Relaxed crystal structures

MgZr4 (I4/m), relaxed in r2SCAN:
{"group": "I4/m", "cell": {"a": 7.227, "c": 4.385}, "sites": [["Mg", "2a", 0, 0, 0], ["Zr", "8h", 0.1891, 0.3875, 0]]}

TiW4 (I4/m), relaxed in r2SCAN:
{"group": "I4/m", "cell": {"a": 7.083, "c": 3.156}, "sites": [["Ti", "2a", 0, 0, 0], ["W", "8h", 0.1971, 0.3971, 0]]}

Os4Ir (I4/m), relaxed in r2SCAN:
{"group": "I4/m", "cell": {"a": 6.057, "c": 3.839}, "sites": [["Ir", "2a", 0, 0, 0], ["Os", "8h", 0.1978, 0.4044, 0]]}

VCr4 (I4/m), relaxed in r2SCAN:
{"group": "I4/m", "cell": {"a": 6.65, "c": 2.926}, "sites": [["V", "2a", 0, 0, 0], ["Cr", "8h", 0.1988, 0.4003, 0]]}

VW4 (I4/m), relaxed in r2SCAN:
{"group": "I4/m", "cell": {"a": 6.999, "c": 3.133}, "sites": [["V", "2a", 0, 0, 0], ["W", "8h", 0.2024, 0.4006, 0]]}

W4Al (I4/m), relaxed in r2SCAN:
{"group": "I4/m", "cell": {"a": 7.014, "c": 3.182}, "sites": [["Al", "2a", 0, 0, 0], ["W", "8h", 0.194, 0.3915, 0]]}

W4Al (R-3m), relaxed in r2SCAN:
{"group": "R-3m", "cell": {"a": 4.468, "c": 13.582}, "sites": [["Al", "3a", 0, 0, 0], ["W", "6c", 0, 0, 0.207], ["W", "6c", 0, 0, 0.4025]]}

TaMo4 (I4/m), relaxed in r2SCAN:
{"group": "I4/m", "cell": {"a": 7.107, "c": 3.177}, "sites": [["Ta", "2a", 0, 0, 0], ["Mo", "8h", 0.1966, 0.3989, 0]]}

W4Re (I4/m), relaxed in r2SCAN:
{"group": "I4/m", "cell": {"a": 7.051, "c": 3.154}, "sites": [["Re", "2a", 0, 0, 0], ["W", "8h", 0.1998, 0.3983, 0]]}

TaW4 (R-3m), relaxed in r2SCAN:
{"group": "R-3m", "cell": {"a": 4.511, "c": 13.811}, "sites": [["Ta", "3a", 0, 0, 0], ["W", "6c", 0, 0, 0.2018], ["W", "6c", 0, 0, 0.4012]]}

TaW4 (I4/mmm), relaxed in r2SCAN:
{"group": "I4/mmm", "cell": {"a": 3.187, "c": 16.011}, "sites": [["Ta", "2a", 0, 0, 0], ["W", "4e", 0, 0, 0.1997], ["W", "4e", 0, 0, 0.3968]]}
